Relaxed point defects in MgGa3SnP5 (P1)

Each is one defect in a periodic cell, named by the atoms that it adds and removes. Nearby atoms may have rearranged, and its site needn't be the most stable one. Unless it was free, the lattice is the bulk crystal's, which may come from another functional.

One interstitial P atom (Ga15Mg5P26Sn5, charge +2, atomic moments summing to 0.5 μB), loosely relaxed in r2SCAN:
51
Lattice="8.0179 6.7532 -0.0234 -3.4493 2.8749 9.4808 3.4409 -8.7021 4.7582" pbc="T T T"
Mg 5.713 3.668 0.946
P 3.363 2.884 1.232
Ga 3.488 0.652 1.902
P 1.289 -0.294 2.101
Ga 1.148 -2.574 2.846
P 6.975 3.375 3.087
Ga 0.227 1.151 3.554
P 3.53 -6.244 3.894
Ga 6.896 1.143 3.861
P 5.883 7.161 3.926
P 4.624 0.496 3.96
Sn 4.592 -1.872 4.777
Sn 5.752 4.763 4.752
P 2.207 -2.62 4.947
P 3.333 4.158 4.95
P 9.111 -2.629 4.989
Mg 2.258 -5.013 5.674
P -1.184 1.535 5.732
Mg 3.363 1.783 5.704
P 0.923 0.866 6.004
P 7.926 0.971 5.966
Ga 1.1 -1.446 6.649
Ga 7.984 -1.259 6.559
Ga 2.278 5.435 6.627
P 5.795 -2.116 7.01
P 6.899 4.543 6.978
Ga 5.774 -4.431 7.579
Ga 6.812 2.239 7.584
P 3.583 -5.276 7.795
P -2.144 1.375 7.796
Ga 0.116 2.441 7.837
P 4.611 1.417 7.855
Ga 4.543 -0.832 8.606
P 3.496 5.28 8.643
Ga 5.767 5.871 8.582
P 2.318 -1.587 8.66
Sn 2.296 -3.979 9.522
Sn 3.509 2.925 9.514
P 7.881 2.15 9.689
P 1.16 2.138 9.846
Mg 7.674 -0.224 10.374
Mg 1.137 -0.304 10.462
P -1.24 -1.016 10.704
P 5.452 -1.04 10.761
Ga 6.854 3.496 11.34
P 3.501 -4.052 11.779
P 4.641 2.682 11.757
Ga 4.528 0.389 12.393
P 2.361 -0.454 12.645
Ga 2.341 -2.693 13.381
Sn 0.009 -5.72 14.164

One interstitial P atom (Ga15Mg5P26Sn5, charge -2, atomic moments summing to 0.5 μB), relaxed in r2SCAN:
51
Lattice="8.0179 6.7532 -0.0234 -3.4493 2.8749 9.4808 3.4409 -8.7021 4.7582" pbc="T T T"
Sn 0.074 0.087 0.372
Mg 5.535 3.738 0.858
P 3.206 2.922 1.146
Ga 3.605 0.763 1.878
Ga 1.059 -2.609 2.897
P 1.802 -0.361 2.955
P 6.889 3.499 2.956
P 4.892 0.966 3.797
Ga 7.138 1.294 3.778
P 3.441 -6.36 3.85
P 5.875 7.171 3.863
Ga 0.149 1.055 4.024
Sn 5.411 -1.533 4.517
Sn 5.681 4.811 4.731
P 3.002 -1.101 4.76
P 9.075 -2.585 4.885
P 3.322 3.96 4.999
P 1.771 -2.82 5.147
Mg 3.336 1.444 5.712
Mg 2.386 -5.146 5.758
P 7.987 0.944 5.964
P 0.935 0.929 6.217
Ga 8.022 -1.353 6.597
Ga 2.235 5.371 6.558
Ga 0.86 -1.379 6.759
P 5.82 -2.189 7.028
P 6.696 4.586 7.063
Ga 5.728 -4.483 7.65
Ga 6.833 2.246 7.561
Ga -0.189 2.295 7.703
P 3.572 -5.404 7.94
P 4.646 1.388 7.855
P -2.381 1.516 7.959
Ga 4.587 -0.875 8.566
P 3.359 5.26 8.647
Ga 5.593 6.016 8.626
P 2.295 -1.539 8.652
Sn 2.29 -3.9 9.497
Sn 3.418 2.887 9.458
P 7.914 2.119 9.658
P 1.021 2.186 9.736
Mg 8.034 -0.282 10.419
Mg 1.023 -0.236 10.409
P 5.674 -1.085 10.641
P -1.33 -1.031 10.712
Ga 6.844 3.454 11.289
P 3.435 -4.13 11.746
P 4.645 2.629 11.669
Ga 4.609 0.264 12.247
P 2.416 -0.577 12.419
Ga 2.204 -2.742 13.271

One interstitial Mg atom (Ga15Mg6P25Sn5, charge +2), relaxed in r2SCAN:
51
Lattice="8.0179 6.7532 -0.0234 -3.4493 2.8749 9.4808 3.4409 -8.7021 4.7582" pbc="T T T"
Mg 5.655 3.667 0.966
P 3.332 2.809 1.246
Ga 3.408 0.563 1.884
P 1.193 -0.215 2.254
Ga 1.132 -2.531 2.79
P 6.981 3.356 3.073
Ga -0.004 1.133 3.846
Ga 6.91 1.119 3.844
P 3.509 -6.314 3.889
P 4.652 0.43 3.887
P 5.773 7.203 3.873
Sn 5.742 4.837 4.671
Sn 3.46 -8.656 4.785
Sn 4.64 -1.894 4.797
P 2.266 -2.732 4.865
P 3.356 4.093 4.936
P 9.107 -2.646 4.975
Mg 2.258 -5.112 5.707
Mg 3.391 1.696 5.662
P 1.018 0.903 5.971
P 7.907 0.91 5.952
Ga 1.205 -1.452 6.447
Ga 2.264 5.431 6.528
Ga 7.994 -1.334 6.606
P 6.897 4.576 6.936
P 5.773 -2.173 7.029
Ga -0.047 2.453 7.493
Ga 5.723 -4.502 7.599
Ga 6.848 2.242 7.569
P -2.234 1.428 7.849
P 4.65 1.42 7.812
P 3.528 -5.318 7.863
Mg -0.011 -0.056 8.371
P 2.29 -1.47 8.626
Ga 4.607 -0.801 8.606
P 3.33 5.198 8.636
Ga 5.516 5.846 8.561
Sn 2.247 -3.866 9.445
Sn 3.428 2.822 9.467
P 1 2.101 9.66
P 7.9 2.141 9.67
Mg 7.965 -0.255 10.405
P -1.231 -1.014 10.624
P 5.608 -1.014 10.708
Mg 1.26 -0.267 10.736
Ga 6.859 3.467 11.306
P 3.456 -4.009 11.675
P 4.627 2.665 11.702
Ga 4.645 0.361 12.348
P 2.493 -0.51 12.771
Ga 2.317 -2.779 13.4

One interstitial Ga atom (Ga16Mg5P25Sn5, charge +3), relaxed in r2SCAN:
51
Lattice="8.0179 6.7532 -0.0234 -3.4493 2.8749 9.4808 3.4409 -8.7021 4.7582" pbc="T T T"
Mg 5.698 3.63 0.939
P 3.347 2.842 1.253
Ga 3.482 0.586 1.757
P 1.18 -0.256 2.216
Ga 1.07 -2.629 2.766
P 6.916 3.351 3.122
Ga -0.111 1.171 3.819
P 3.519 -6.256 3.933
P 4.613 0.347 3.926
Ga 7.011 1.154 3.914
P 5.734 7.167 3.913
Ga 2.336 -0.244 4.361
Sn 4.786 -2.067 4.793
Sn 5.737 4.817 4.766
P 2.231 -2.541 4.933
P 9.104 -2.667 4.982
P 3.346 4.11 4.974
Mg 2.244 -5.076 5.742
Mg 3.477 1.828 5.873
P 0.997 0.854 5.975
P 7.911 0.907 6.027
Ga 8.025 -1.361 6.621
Ga 2.296 5.423 6.632
Ga 1.056 -1.418 6.794
P 6.875 4.546 7.011
P 5.824 -2.208 7.057
Ga 5.739 -4.529 7.636
Ga 6.874 2.247 7.657
Ga -0.001 2.369 7.682
P 3.526 -5.303 7.882
P -2.149 1.428 7.867
P 4.706 1.397 7.945
Ga 4.642 -0.853 8.649
Ga 5.75 5.926 8.608
P 2.387 -1.532 8.705
P 3.502 5.254 8.655
Sn 2.294 -3.886 9.547
Sn 3.496 2.911 9.524
P 1.128 2.098 9.702
P 7.931 2.148 9.749
Mg 1.121 -0.283 10.474
Mg 7.989 -0.242 10.466
P -1.233 -1.052 10.713
P 5.651 -1.044 10.742
Ga 6.844 3.469 11.368
P 3.519 -4.098 11.753
P 4.622 2.642 11.775
Ga 4.614 0.316 12.343
P 2.448 -0.58 12.58
Ga 2.356 -2.798 13.379
Sn -0.022 -5.759 14.138

One interstitial Ga atom (Ga16Mg5P25Sn5, charge +1), relaxed in r2SCAN:
51
Lattice="8.0179 6.7532 -0.0234 -3.4493 2.8749 9.4808 3.4409 -8.7021 4.7582" pbc="T T T"
Mg 5.653 3.656 0.956
P 3.316 2.836 1.244
Ga 3.413 0.591 1.886
P 1.198 -0.229 2.242
Ga 1.126 -2.553 2.812
P 6.962 3.356 3.073
Ga 0.016 1.117 3.832
Ga 6.907 1.117 3.848
P 3.505 -6.311 3.903
P 4.644 0.438 3.899
P 5.781 7.191 3.872
Sn 5.718 4.821 4.681
Sn 3.465 -8.665 4.765
Sn 4.637 -1.902 4.773
P 2.272 -2.748 4.87
P 3.323 4.093 4.933
P 9.112 -2.653 4.974
Mg 2.248 -5.112 5.708
Mg 3.39 1.7 5.678
P 1.025 0.908 5.951
P 7.901 0.904 5.958
Ga 1.205 -1.441 6.464
Ga 2.247 5.433 6.542
Ga 8.008 -1.344 6.604
P 6.888 4.568 6.925
P 5.786 -2.168 7.003
Ga -0.042 2.447 7.497
Ga 5.696 -4.491 7.592
Ga 6.836 2.251 7.565
P -2.234 1.425 7.848
P 4.648 1.415 7.833
P 3.512 -5.334 7.859
Ga 0.011 -0.044 8.372
P 2.355 -1.489 8.631
Ga 4.646 -0.823 8.611
P 3.336 5.202 8.629
Ga 5.548 5.847 8.576
Sn 2.264 -3.86 9.446
Sn 3.42 2.842 9.477
P 1.01 2.145 9.686
P 7.904 2.158 9.668
Mg 7.993 -0.237 10.402
P -1.259 -1.034 10.683
P 5.645 -1.012 10.716
Mg 1.219 -0.274 10.661
Ga 6.85 3.464 11.329
P 3.443 -3.995 11.682
P 4.619 2.655 11.71
Ga 4.641 0.347 12.347
P 2.478 -0.499 12.717
Ga 2.309 -2.755 13.389

One interstitial Ga atom (Ga16Mg5P25Sn5, charge +2, atomic moments summing to 0.6 μB), relaxed in r2SCAN:
51
Lattice="8.0179 6.7532 -0.0234 -3.4493 2.8749 9.4808 3.4409 -8.7021 4.7582" pbc="T T T"
Mg 5.7 3.636 0.947
P 3.344 2.861 1.24
Ga 3.47 0.613 1.792
P 1.187 -0.23 2.233
Ga 1.082 -2.618 2.803
P 6.926 3.337 3.123
Ga -0.073 1.181 3.836
P 3.511 -6.302 3.923
P 4.645 0.384 3.939
Ga 6.998 1.117 3.909
P 5.756 7.179 3.904
Ga 2.341 -0.294 4.378
Sn 4.772 -2.053 4.797
Sn 5.751 4.825 4.755
P 9.074 -2.672 4.967
P 2.229 -2.629 4.976
P 3.362 4.117 4.98
Mg 2.275 -5.103 5.743
Mg 3.484 1.818 5.843
P 1.019 0.892 5.999
P 7.934 0.906 6.023
Ga 8.03 -1.358 6.62
Ga 2.286 5.418 6.632
Ga 1.068 -1.403 6.776
P 6.886 4.554 7.006
P 5.832 -2.198 7.059
Ga 5.753 -4.518 7.641
Ga 6.885 2.25 7.644
Ga -0.028 2.335 7.678
P -2.185 1.414 7.85
P 3.542 -5.289 7.891
P 4.708 1.408 7.933
Ga 4.637 -0.843 8.641
Ga 5.744 5.928 8.601
P 2.378 -1.514 8.709
P 3.496 5.254 8.656
Sn 2.306 -3.872 9.546
Sn 3.481 2.906 9.518
P 1.101 2.128 9.715
P 7.945 2.148 9.735
Mg 7.982 -0.248 10.448
Mg 1.097 -0.258 10.465
P -1.25 -1.047 10.714
P 5.641 -1.046 10.739
Ga 6.855 3.467 11.355
P 3.509 -4.11 11.762
P 4.635 2.639 11.754
Ga 4.592 0.314 12.332
P 2.422 -0.574 12.566
Ga 2.332 -2.794 13.37
Sn 7.99 0.95 14.147

One interstitial Sn atom (Ga15Mg5P25Sn6, charge +4), loosely relaxed in r2SCAN:
51
Lattice="8.0179 6.7532 -0.0234 -3.4493 2.8749 9.4808 3.4409 -8.7021 4.7582" pbc="T T T"
Sn 0.019 0.03 0.027
Mg 5.704 3.652 1.024
P 3.326 2.846 1.306
Ga 3.463 0.486 1.76
P 1.174 -0.247 2.299
Ga 1.157 -2.578 2.945
P 6.978 3.352 3.158
Mg 2.233 1.9 3.548
Ga -0.19 1.04 3.906
P 3.494 -6.312 3.996
P 4.634 0.438 4.008
Ga 6.969 1.147 3.96
P 5.651 7.135 4.009
Sn 4.565 -1.987 4.831
Sn 5.799 4.764 4.817
P 9.106 -2.67 5.037
P 3.332 4.074 5.045
P 2.189 -2.674 5.052
Mg 2.247 -5.077 5.763
Sn 3.526 1.679 6.014
P 1.058 0.916 6.051
P 7.918 0.909 6.066
Ga 8.049 -1.341 6.642
Ga 1.161 -1.399 6.713
Ga 2.236 5.419 6.75
P 5.793 -2.072 7.054
P 6.935 4.613 7.06
Ga 5.663 -4.316 7.569
Ga -0.032 2.331 7.692
Ga 6.991 2.317 7.671
P -2.174 1.42 7.931
P 3.491 -5.329 7.956
P 4.782 1.434 8.107
P 2.345 -1.515 8.744
P 3.514 5.283 8.715
Ga 5.779 5.95 8.682
Ga 4.591 -0.896 8.75
Sn 2.283 -3.859 9.628
Sn 3.462 2.983 9.645
P 1.134 2.068 9.73
P 7.925 2.155 9.808
Mg 1.102 -0.312 10.565
Mg 7.962 -0.222 10.569
P -1.26 -1.028 10.806
P 5.628 -1.049 10.82
Ga 6.843 3.491 11.436
P 3.481 -4.091 11.842
P 4.629 2.632 11.84
Ga 4.573 0.315 12.434
P 2.392 -0.506 12.697
Ga 2.273 -2.752 13.424

One interstitial Sn atom (Ga15Mg5P25Sn6, charge +2), loosely relaxed in r2SCAN:
51
Lattice="8.0179 6.7532 -0.0234 -3.4493 2.8749 9.4808 3.4409 -8.7021 4.7582" pbc="T T T"
Mg 5.718 3.589 0.998
P 3.369 2.82 1.271
Ga 3.404 0.553 1.833
P 1.199 -0.262 2.255
Ga 1.139 -2.572 2.884
P 6.979 3.322 3.143
P 4.799 0.234 3.74
Ga 0.02 1.11 3.813
P 5.788 7.165 3.908
P 3.563 -6.334 3.991
Ga 6.982 1.118 3.962
Sn 5.79 4.816 4.749
Sn 4.612 -2.04 4.759
Sn 11.427 -1.934 4.798
P 3.364 4.117 4.925
P 2.205 -2.685 4.978
P 9.07 -2.715 5.051
Mg 3.531 1.46 5.353
Mg 2.239 -5.079 5.726
P 0.998 0.867 5.951
P 7.91 0.882 6.069
Ga 2.257 5.675 6.494
Ga 1.141 -1.395 6.633
Ga 7.982 -1.382 6.662
P 5.761 -2.189 7.009
P 6.929 4.578 6.991
Sn 2.332 2.987 7.229
Ga 5.691 -4.514 7.578
Ga -0.301 2.141 7.595
Ga 6.879 2.283 7.634
P 3.52 -5.343 7.866
P 4.649 1.495 7.885
P 5.603 8.083 7.873
Ga 4.55 -0.806 8.545
Ga 5.74 5.846 8.63
P 2.324 -1.497 8.661
P 3.467 5.194 8.651
Sn 2.287 -3.866 9.46
P 1.043 2.126 9.671
P 7.937 2.163 9.729
Sn 3.571 2.858 9.845
Mg 7.982 -0.235 10.394
Mg 1.087 -0.267 10.466
P 5.579 -0.844 10.657
P -1.267 -1.053 10.755
Ga 6.966 3.474 11.415
P 3.452 -4.126 11.708
P 4.796 2.618 11.965
Ga 4.56 0.296 12.448
P 2.388 -0.581 12.601
Ga 2.365 -2.799 13.407

One interstitial Sn atom (Ga15Mg5P25Sn6, charge +3, atomic moments summing to 0.5 μB), relaxed in r2SCAN:
51
Lattice="8.0179 6.7532 -0.0234 -3.4493 2.8749 9.4808 3.4409 -8.7021 4.7582" pbc="T T T"
Sn 0.014 0.025 0.026
Mg 5.69 3.64 1.014
P 3.318 2.841 1.315
Ga 3.477 0.483 1.751
P 1.168 -0.236 2.292
Ga 1.134 -2.566 2.932
P 6.959 3.359 3.153
Mg 2.245 1.88 3.644
P 4.618 0.444 3.949
Ga -0.25 1.04 3.881
P 3.496 -6.313 4.002
Ga 6.946 1.151 3.96
P 5.589 7.13 3.973
Sn 4.543 -1.96 4.794
Sn 5.756 4.765 4.807
P 2.174 -2.67 5.034
P 9.095 -2.673 5.042
P 3.313 4.047 5.021
Mg 2.252 -5.065 5.769
P 0.995 0.914 5.953
P 7.917 0.924 6.062
Sn 3.569 1.621 6.141
Ga 7.998 -1.337 6.621
Ga 1.144 -1.36 6.676
Ga 2.265 5.376 6.752
P 5.753 -2.065 7.022
P 6.932 4.623 7.049
Ga 5.674 -4.314 7.573
Ga -0.029 2.305 7.634
Ga 7.042 2.34 7.695
P -2.184 1.422 7.917
P 3.497 -5.324 7.955
P 4.936 1.441 8.32
P 2.361 -1.485 8.71
P 3.522 5.259 8.729
Ga 5.777 5.948 8.679
Ga 4.62 -0.885 8.771
Sn 2.328 -3.827 9.63
P 1.129 2.066 9.685
Sn 3.478 2.966 9.682
P 7.979 2.183 9.823
Mg 1.109 -0.306 10.543
Mg 7.948 -0.212 10.55
P 5.636 -1.089 10.845
P -1.257 -1.021 10.805
Ga 6.847 3.495 11.441
P 3.498 -4.095 11.851
P 4.635 2.631 11.876
Ga 4.576 0.301 12.434
P 2.385 -0.511 12.688
Ga 2.282 -2.757 13.431

One interstitial Sn atom (Ga15Mg5P25Sn6, charge +1, atomic moments summing to 0.5 μB), relaxed in r2SCAN:
51
Lattice="8.0179 6.7532 -0.0234 -3.4493 2.8749 9.4808 3.4409 -8.7021 4.7582" pbc="T T T"
Mg 5.754 3.545 1.004
P 3.39 2.83 1.25
Ga 3.401 0.561 1.803
P 1.203 -0.256 2.233
Ga 1.164 -2.566 2.86
P 7.022 3.294 3.143
P 4.79 0.284 3.745
Ga 0.028 1.105 3.801
P 5.794 7.159 3.909
P 3.594 -6.319 3.994
Ga 7.028 1.084 3.986
Sn 4.626 -2.012 4.74
Sn 5.784 4.799 4.713
Sn 11.426 -1.937 4.772
P 3.377 4.084 4.91
P 2.221 -2.684 4.955
P 9.082 -2.752 5.096
Mg 3.563 1.497 5.464
Mg 2.232 -5.079 5.714
P 1.002 0.862 5.93
P 7.901 0.894 6.117
Ga 2.289 5.635 6.449
Ga 1.106 -1.396 6.587
Ga 7.985 -1.381 6.671
P 5.755 -2.175 7.007
P 6.905 4.568 6.969
Sn 2.333 2.981 7.41
Ga -0.372 2.12 7.517
Ga 5.713 -4.511 7.57
Ga 6.835 2.29 7.664
P 3.532 -5.344 7.842
P 5.53 8.07 7.81
P 4.614 1.54 8.007
Ga 4.525 -0.783 8.54
P 2.303 -1.5 8.613
P 3.44 5.215 8.593
Ga 5.711 5.844 8.596
Sn 2.303 -3.862 9.438
P 0.907 2.11 9.578
P 7.955 2.172 9.724
Sn 3.498 2.939 10.11
Mg 7.925 -0.236 10.344
Mg 1.09 -0.251 10.423
P 5.548 -0.88 10.645
P -1.262 -1.05 10.719
Ga 7.016 3.49 11.415
P 3.456 -4.136 11.679
P 4.962 2.578 12.123
Ga 4.601 0.266 12.479
P 2.398 -0.561 12.574
Ga 2.392 -2.796 13.38

P in place of one Mg atom (Ga15Mg4P26Sn5, charge +3), relaxed in r2SCAN:
50
Lattice="8.0179 6.7532 -0.0234 -3.4493 2.8749 9.4808 3.4409 -8.7021 4.7582" pbc="T T T"
P 5.701 3.636 0.968
P 3.55 2.945 1.244
Ga 3.528 0.566 1.877
P 1.25 -0.167 2.23
Ga 1.186 -2.505 2.768
P 6.86 3.406 2.923
Ga 6.869 1.035 3.816
P 4.62 0.421 3.936
Ga 0.06 1.148 3.855
P 3.531 -6.374 3.973
Sn 4.514 -1.959 4.749
Sn 5.684 4.915 4.715
P 2.099 -2.688 4.943
P 9.094 -2.889 5.036
P 3.352 4.124 5.056
Mg 2.262 -5.073 5.707
Mg 3.379 1.699 5.721
P 7.916 0.9 5.916
P 1.031 0.903 5.963
Ga 7.949 -1.365 6.639
Ga 1.082 -1.338 6.609
Ga 2.181 5.471 6.635
P 6.87 4.55 6.936
P 5.734 -2.128 6.985
Ga 6.864 2.237 7.585
Ga 0.012 2.254 7.581
Ga 5.759 -4.386 7.706
P 3.598 -5.332 7.82
P -2.186 1.395 7.822
P 4.661 1.473 7.865
P 2.331 -1.506 8.62
P 9.24 -1.456 8.607
Ga 4.566 -0.784 8.613
Ga 5.777 5.948 8.613
P 3.371 5.342 8.828
Sn 2.339 -3.863 9.448
Sn -3.35 2.819 9.481
Sn 3.448 2.829 9.586
P 1.059 2.128 9.7
P 7.97 2.151 9.668
Mg 1.095 -0.283 10.42
Mg 7.981 -0.233 10.419
P -1.253 -1.079 10.722
P 5.619 -1.019 10.712
Ga 6.918 3.427 11.358
P 3.47 -4.138 11.721
P 4.685 2.577 11.797
Ga 4.511 0.219 12.337
P 2.316 -0.534 12.609
Ga 2.356 -2.775 13.308

P in place of one Mg atom (Ga15Mg4P26Sn5, charge +1), loosely relaxed in r2SCAN:
50
Lattice="8.0179 6.7532 -0.0234 -3.4493 2.8749 9.4808 3.4409 -8.7021 4.7582" pbc="T T T"
P 5.696 3.654 0.952
P 3.394 2.881 1.211
Ga 3.476 0.584 1.873
P 1.222 -0.212 2.239
Ga 1.165 -2.536 2.853
P 6.965 3.363 3.126
P 3.501 -6.35 3.942
P 4.646 0.433 3.917
Ga 0.047 1.122 3.857
Ga 6.911 1.081 3.867
P 5.798 7.196 3.879
Sn 5.732 4.848 4.748
Sn 4.582 -1.935 4.756
P 2.187 -2.665 4.976
P 9.054 -2.709 4.954
P 3.353 4.101 4.98
Mg 2.258 -5.065 5.708
Mg 3.392 1.694 5.702
P 1.036 0.906 5.97
P 7.924 0.896 5.972
Ga 7.984 -1.36 6.638
Ga 1.118 -1.342 6.623
Ga 2.229 5.425 6.598
P 5.768 -2.158 6.997
P 6.905 4.582 6.986
Ga 5.746 -4.462 7.629
Ga -0.014 2.258 7.583
Ga 6.86 2.258 7.589
P 3.56 -5.339 7.841
P -2.21 1.41 7.85
P 4.664 1.434 7.85
P 2.343 -1.507 8.649
Ga 4.596 -0.812 8.607
Ga 5.759 5.935 8.611
P 3.445 5.261 8.659
Sn 2.318 -3.873 9.471
Sn -3.419 2.854 9.489
Sn 3.437 2.865 9.505
P 1.047 2.142 9.694
P 7.945 2.148 9.686
Mg 1.088 -0.262 10.434
Mg 7.983 -0.25 10.426
P -1.263 -1.052 10.739
P 5.621 -1.034 10.712
Ga 6.868 3.443 11.351
P 3.471 -4.128 11.726
P 4.634 2.623 11.736
Ga 4.535 0.291 12.307
P 2.345 -0.523 12.597
Ga 2.32 -2.771 13.324

P in place of one Mg atom (Ga15Mg4P26Sn5, charge +2, atomic moments summing to 0.5 μB), relaxed in r2SCAN:
50
Lattice="8.0179 6.7532 -0.0234 -3.4493 2.8749 9.4808 3.4409 -8.7021 4.7582" pbc="T T T"
P 5.707 3.654 0.964
P 3.498 2.905 1.231
Ga 3.503 0.569 1.88
P 1.232 -0.191 2.233
Ga 1.162 -2.523 2.808
P 6.903 3.366 3.03
Ga 6.892 1.053 3.841
P 4.635 0.423 3.93
Ga 0.054 1.136 3.854
P 5.798 7.221 3.861
P 3.526 -6.353 3.958
Sn 5.705 4.881 4.728
Sn 4.542 -1.952 4.753
P 9.065 -2.757 4.975
P 2.133 -2.677 4.958
P 3.352 4.114 5.026
Mg 2.262 -5.068 5.709
Mg 3.385 1.695 5.713
P 7.922 0.902 5.944
P 1.032 0.903 5.968
Ga 7.966 -1.358 6.631
Ga 1.092 -1.342 6.619
Ga 2.201 5.448 6.627
P 5.753 -2.146 6.988
P 6.877 4.567 6.963
Ga 6.864 2.248 7.587
Ga -0.005 2.251 7.584
Ga 5.772 -4.427 7.665
P 3.592 -5.335 7.827
P -2.204 1.406 7.838
P 4.666 1.449 7.856
P 2.339 -1.508 8.633
Ga 4.585 -0.803 8.608
Ga 5.753 5.944 8.613
P 3.398 5.289 8.755
Sn 2.334 -3.87 9.456
Sn -3.391 2.846 9.484
Sn 3.442 2.838 9.545
P 1.051 2.133 9.7
P 7.96 2.15 9.677
Mg 1.092 -0.275 10.427
Mg 7.981 -0.243 10.421
P -1.26 -1.061 10.728
P 5.618 -1.029 10.712
Ga 6.898 3.441 11.354
P 3.468 -4.137 11.725
P 4.664 2.603 11.763
Ga 4.521 0.264 12.314
P 2.332 -0.528 12.603
Ga 2.352 -2.77 13.321

P in place of one Ga atom (Ga14Mg5P26Sn5, charge +2), relaxed in r2SCAN:
50
Lattice="8.0179 6.7532 -0.0234 -3.4493 2.8749 9.4808 3.4409 -8.7021 4.7582" pbc="T T T"
Mg 5.725 3.612 0.942
P 3.337 2.71 1.268
P 3.415 0.582 1.885
P 1.301 -0.177 2.252
Ga 1.211 -2.574 2.88
P 6.995 3.419 3.086
P 4.587 0.452 3.793
Ga 6.947 1.158 3.779
P 3.479 -6.319 3.934
Ga 0.069 1.197 3.936
P 5.847 7.2 3.853
Sn 4.588 -1.979 4.745
Sn 5.763 4.854 4.732
P 3.369 4.116 4.948
P 2.198 -2.655 5.003
P 9.093 -2.68 4.984
Mg 2.185 -5.075 5.709
Mg 3.38 1.731 5.688
P 7.816 0.9 5.945
P 1.052 0.93 6.048
Ga 8.013 -1.343 6.602
Ga 2.279 5.415 6.598
Ga 1.12 -1.334 6.652
P 5.794 -2.187 6.979
P 6.916 4.594 6.974
Ga 5.69 -4.506 7.647
Ga -0.08 2.29 7.612
Ga 6.827 2.285 7.594
P 4.639 1.404 7.842
P 3.501 -5.308 7.855
P -2.231 1.408 7.86
Ga 4.616 -0.846 8.615
P 3.488 5.243 8.63
Ga 5.758 5.914 8.599
P 2.347 -1.477 8.674
Sn 2.282 -3.846 9.501
Sn 3.464 2.902 9.491
P 7.919 2.146 9.686
P 0.979 2.206 9.815
Mg 8.004 -0.257 10.405
Mg 1.12 -0.283 10.521
P -1.24 -1.043 10.725
P 5.644 -1.044 10.71
Ga 6.855 3.457 11.335
P 3.492 -4.124 11.727
P 4.63 2.621 11.717
Ga 4.612 0.302 12.339
P 2.427 -0.566 12.658
Ga 2.296 -2.845 13.328
Sn 0.011 -5.809 14.216

P in place of one Ga atom (Ga14Mg5P26Sn5, charge +1, atomic moments summing to 0.5 μB), loosely relaxed in r2SCAN:
50
Lattice="8.0179 6.7532 -0.0234 -3.4493 2.8749 9.4808 3.4409 -8.7021 4.7582" pbc="T T T"
Mg 5.719 3.592 0.963
P 3.349 2.7 1.263
P 3.418 0.558 1.927
P 1.155 -0.19 2.175
Ga 1.171 -2.522 2.849
P 7.001 3.392 3.107
P 3.473 -6.337 3.932
P 4.73 0.494 3.864
Ga 7.024 1.15 3.864
Ga 0.039 1.152 3.883
P 5.808 7.187 3.875
Sn 4.614 -1.917 4.735
Sn 5.765 4.836 4.741
P 9.004 -2.713 4.961
P 2.217 -2.621 4.961
P 3.37 4.101 4.961
Mg 2.264 -5.029 5.712
Mg 3.398 1.703 5.688
P 1.038 0.93 6.009
P 7.935 0.909 6.006
Ga 8.008 -1.354 6.614
Ga 1.129 -1.332 6.626
Ga 2.275 5.412 6.601
P 5.789 -2.193 6.98
P 6.928 4.587 6.979
Ga 5.717 -4.523 7.643
Ga -0.068 2.29 7.61
Ga 6.857 2.273 7.602
P 4.661 1.408 7.848
P 3.523 -5.311 7.872
P -2.238 1.421 7.86
Ga 4.618 -0.847 8.611
P 3.492 5.25 8.63
Ga 5.758 5.925 8.59
P 2.343 -1.473 8.663
Sn 2.292 -3.843 9.499
Sn 3.465 2.903 9.49
P 7.929 2.151 9.701
P 1.01 2.224 9.781
Mg 7.987 -0.256 10.418
Mg 1.089 -0.251 10.483
P -1.261 -1.033 10.723
P 5.627 -1.044 10.715
Ga 6.856 3.466 11.339
P 3.488 -4.117 11.732
P 4.638 2.623 11.724
Ga 4.546 0.295 12.322
P 2.365 -0.567 12.63
Ga 2.292 -2.845 13.35
Sn 7.931 0.919 14.185

Mg in place of one P atom (Ga15Mg6P24Sn5, charge +1), loosely relaxed in r2SCAN:
50
Lattice="8.0179 6.7532 -0.0234 -3.4493 2.8749 9.4808 3.4409 -8.7021 4.7582" pbc="T T T"
Sn 0.037 0.035 0.019
Mg 5.653 3.643 0.939
P 3.261 3.006 1.184
Ga 3.409 0.859 1.993
P 1.227 -0.151 2.261
Mg 5.437 -0.623 2.724
Ga 1.208 -2.449 2.901
P 6.985 3.494 3.083
P 3.439 -6.297 3.934
Ga 0.007 1.104 3.91
Ga 7.316 1.363 3.856
P 5.758 7.199 3.941
Sn 5.684 4.837 4.779
P 2.151 -2.708 5.044
P 9.09 -2.644 5.006
P 3.355 3.912 5.015
Sn 4.474 -1.696 5.126
Mg 3.568 1.334 5.358
Mg 2.224 -5.087 5.779
P 1.104 0.882 5.972
P 7.831 0.864 6.018
Ga 1.08 -1.364 6.65
Ga 2.247 5.361 6.595
Ga 7.97 -1.415 6.677
P 6.877 4.599 7.001
P 5.79 -2.237 7.193
Ga 0.003 2.274 7.56
Ga 6.806 2.297 7.614
Ga 5.692 -4.522 7.707
P 4.642 1.367 7.761
P 3.486 -5.348 7.926
P -2.196 1.447 7.857
P 3.465 5.294 8.631
Ga 5.731 5.962 8.593
P 2.323 -1.503 8.688
Ga 4.601 -0.827 8.688
Sn 3.421 2.909 9.323
Sn 2.269 -3.865 9.527
P 7.88 2.154 9.711
P 1.009 2.256 9.741
Mg 1.063 -0.223 10.433
Mg 7.931 -0.241 10.476
P -1.298 -0.989 10.739
P 5.578 -1.039 10.79
Ga 6.876 3.526 11.333
P 4.565 2.651 11.68
P 3.438 -4.076 11.769
Ga 4.523 0.28 12.43
P 2.234 -0.307 12.726
Ga 2.223 -2.674 13.335
